Relaxed structures: I4/mcm SrS2(112) on P42/mnm GeO2(100)

1 cell of SrS2(112) on 4 of GeO2(100), with [11-1] along [001]; the film is strained by +1.9% and −0.2% in the plane and −0.2% along its normal. The learned potential PET-MAD placed the film on the substrate, for up to three pairs of terminations. DFT then relaxed up to 6 Å on each side of the interface, with the rest of the substrate held and the rest of the film rigid, and the same atoms of each slab alone.

The strained slab of I4/mcm SrS2(112) alone (28 S and 14 Sr atoms), relaxed in r2SCAN+rVV10:
42
Lattice="5.7505 0 0 0 8.7991 0 0 0 32" pbc="T T F"
S 5.074 1.042 6.762
S 0.286 4.377 7.444
S 0.288 6.505 7.446
Sr 3.211 3.207 7.535
Sr 3.213 7.674 7.534
S 0.978 1.041 8.089
S 2.737 5.441 9.585
S 3.479 2.097 10.312
Sr 0.615 3.246 10.27
Sr 0.616 7.633 10.271
S 3.478 8.782 10.311
S 4.307 5.438 11
S 0.2 1.04 12.446
Sr 3.862 3.238 13.145
S 0.985 4.377 13.143
S 0.991 6.499 13.145
Sr 3.865 7.639 13.143
S 1.776 1.036 13.842
S 3.426 5.44 15.3
S 4.217 2.1 15.999
Sr 1.34 3.239 15.996
Sr 1.337 7.637 15.999
S 4.211 8.776 15.996
S 5.002 5.436 16.695
S 0.901 1.04 18.154
Sr 4.566 7.639 18.85
Sr 4.563 3.238 18.853
S 1.686 4.377 18.85
S 1.692 6.499 18.853
S 2.478 1.036 19.549
S 4.125 5.44 20.993
S 4.954 2.092 21.692
Sr 2.065 3.246 21.714
Sr 2.062 7.634 21.717
S 4.949 8.782 21.69
S 5.698 5.438 22.404
S 1.728 1.044 23.913
Sr 5.217 3.201 24.464
Sr 5.221 7.678 24.465
S 2.387 4.383 24.563
S 2.392 6.502 24.565
S 3.351 1.039 25.259
